Relaxed point defects in BaNb8O14 (Pbam)

Each is one defect in a periodic cell, named by the atoms that it adds and removes. Nearby atoms may have rearranged, and its site needn't be the most stable one. Unless it was free, the lattice is the bulk crystal's, which may come from another functional.

One interstitial He atom (Ba2HeNb16O28), relaxed in r2SCAN with the lattice free:
47
Lattice="0 0 5.9641 9.4203 -0.0021 5.9641 -0.0023 10.2777 5.9641" pbc="T T T"
O 2.545 1.815 2.998
O 0.003 5.128 2.998
O 4.588 2.608 4.545
O 2.397 4.232 4.478
Nb 3.539 0.762 4.606
Nb 1.157 5.913 4.604
O 2.274 1.557 5.98
Nb 5.825 1.675 5.98
Nb 1.121 3.427 5.98
Ba 4.714 5.111 5.98
O 2.414 6.716 5.98
Nb 3.539 0.762 7.353
O 4.588 2.608 7.414
Nb 1.157 5.913 7.356
O 7.149 0.867 7.458
O 9.373 2.513 7.457
O 2.397 4.232 7.481
O 0.057 7.731 7.459
O 2.293 9.349 7.472
Nb 8.348 1.652 8.962
He 5.808 1.783 8.962
O 7.315 3.308 8.962
Nb 3.558 3.462 8.962
O 4.711 5.107 8.962
Nb 5.83 6.798 8.962
O 2.17 6.955 8.962
Nb 1.133 8.578 8.962
O 4.669 10.204 8.962
O 0.016 10.27 8.962
O 7.01 6.015 10.444
O 7.149 0.867 10.465
O 9.373 2.513 10.466
O 4.773 7.646 10.469
O 0.057 7.731 10.464
O 2.293 9.349 10.452
Nb 8.264 4.34 10.568
Nb 5.872 9.476 10.566
O 7.013 3.521 11.944
Nb 8.298 6.82 11.944
Nb 3.591 8.554 11.944
O 7.111 8.65 11.944
Ba 9.41 10.246 11.944
Nb 8.264 4.34 13.319
Nb 5.872 9.476 13.321
O 7.01 6.015 13.444
O 4.773 7.646 13.418
O 6.874 8.421 14.926
